Relaxed surfaces of CaCdSe2 (P4/nmm)

Miller indices refer to the conventional cell with roughly a = 4.1 Å, c = 11.4 Å. A slab's termination, or an adsorbate's site, needn't be the most stable one. Unless it was free, the lattice is the bulk crystal's, which may come from another functional.

A (001) slab (4 Ca, 4 Cd and 8 Se atoms), relaxed in r2SCAN:
16
Lattice="4.1255 0 0 0 8.251 0 0 0 23.8784" pbc="T T F"
Se 0.46 0.881 7.336
Se 1.58 5.006 7.336
Cd 3.558 3.325 7.726
Cd 2.609 7.451 7.726
Ca 0.975 1.022 10.364
Ca 1.066 5.148 10.364
Se 3.101 3.08 10.504
Se 3.065 7.205 10.504
Se 1.003 1.014 13.381
Se 1.038 5.14 13.381
Ca 3.048 3.084 13.521
Ca 3.119 7.209 13.521
Cd 0.547 1.26 16.159
Cd 1.494 5.386 16.159
Se 2.523 2.942 16.548
Se 3.643 7.067 16.548

A (110) slab (8 Ca, 8 Cd and 16 Se atoms), relaxed in r2SCAN:
32
Lattice="5.8344 0 0 0 11.5503 0 0 0 23.7715" pbc="T T F"
Se 2.917 1.529 7.377
Se 0 10.021 7.377
Ca 0 1.519 7.533
Se 0 4.474 7.53
Se 2.917 7.076 7.53
Ca 2.917 10.031 7.533
Cd 2.917 4.315 7.802
Cd 0 7.235 7.802
Cd 0 4.362 10.316
Cd 2.917 7.188 10.316
Se 0 1.474 10.413
Ca 2.917 1.495 10.385
Ca 0 10.055 10.385
Se 2.917 10.077 10.413
Se 2.917 4.398 10.543
Se 0 7.153 10.543
Se 0 4.398 13.228
Se 2.917 7.153 13.228
Ca 0 1.495 13.387
Se 2.917 1.474 13.359
Se 0 10.077 13.359
Ca 2.917 10.055 13.387
Cd 2.917 4.362 13.455
Cd 0 7.188 13.455
Cd 0 4.315 15.97
Cd 2.917 7.235 15.97
Ca 2.917 1.519 16.239
Se 2.917 4.474 16.242
Se 0 7.076 16.242
Ca 0 10.031 16.239
Se 0 1.529 16.395
Se 2.917 10.021 16.395
